Relaxed surfaces of Sc15S18K7 (R-3)

Miller indices refer to the conventional cell with roughly a = 6.4 Å, c = 85.5 Å. A slab's termination, or an adsorbate's site, needn't be the most stable one. Unless it was free, the lattice is the bulk crystal's, which may come from another functional.

A (01-12) slab (14 K, 36 S and 30 Sc atoms), relaxed in r2SCAN+rVV10 with the first 31 atoms held:
80
Lattice="6.4238 0 0 0 28.7385 0 0 0 26.6724" pbc="T T F"
Sc 1.068 4.27 11.347
S 5.356 5.649 11.516
S 4.28 19.5 11.474
Sc 2.144 20.879 11.643
K 3.212 7.8 11.809
S 0 22.406 11.84
Sc 4.279 23.888 12.037
S 2.141 25.357 12.223
Sc 0 26.823 12.414
S 4.283 28.291 12.604
K 3.212 14.276 12.652
Sc 2.143 1.02 12.802
S 0 2.505 12.99
Sc 4.282 4.03 13.192
S 1.083 19.263 13.297
S 2.151 5.407 13.376
Sc 5.35 20.64 13.481
K 0 7.511 13.641
S 3.212 22.163 13.678
Sc 1.076 23.649 13.872
S 5.354 25.118 14.063
K 0 12.215 14.253
Sc 3.212 26.585 14.253
S 1.069 28.052 14.444
Sc 5.347 0.781 14.635
S 3.212 2.268 14.829
K 0 16.92 14.866
Sc 1.074 3.791 15.026
S 4.273 19.024 15.131
S 5.341 5.168 15.21
Sc 2.142 20.401 15.315
S 3.981 20.453 7.528
K 3.235 13.357 7.793
S 6.304 22.993 8.159
Sc 1.946 21.504 8.278
S 2.081 25.87 8.515
Sc 4.2 24.386 8.683
K 6.308 7.242 8.837
K 3.28 17.871 8.847
S 4.278 0.051 8.893
Sc 6.384 27.273 9.055
S 0.043 2.974 9.285
Sc 2.163 1.469 9.44
S 2.385 5.745 9.501
S 0.918 19.734 9.583
Sc 5.179 21.138 9.644
Sc 4.288 4.255 9.805
S 3.134 22.678 10.109
K 0.018 11.684 10.212
Sc 0.996 24.169 10.159
S 5.312 25.611 10.489
Sc 3.196 27.086 10.503
S 1.064 28.524 10.849
Sc 5.358 1.281 10.914
K 0.012 17.315 11.155
S 3.199 2.7 11.296
S 0.004 21.967 15.387
Sc 4.269 23.397 15.754
S 2.142 24.891 15.821
Sc 0.011 26.33 16.167
S 4.319 27.801 16.182
Sc 2.215 0.509 16.51
K 3.187 10.179 16.466
S 0.069 2.003 16.568
Sc 5.327 20.381 16.864
Sc 4.441 3.57 17.031
S 2.293 4.959 17.042
S 0.851 18.945 17.157
Sc 1.048 23.209 17.235
S 3.166 21.709 17.375
K 3.202 17.074 17.454
Sc 3.244 26.143 17.612
K 6.339 6.854 17.73
S 5.352 24.624 17.775
Sc 5.424 0.291 17.99
S 1.124 27.551 18.155
Sc 1.271 3.22 18.376
K 6.395 13.117 18.445
S 3.324 1.703 18.507
S 5.656 4.274 19.117
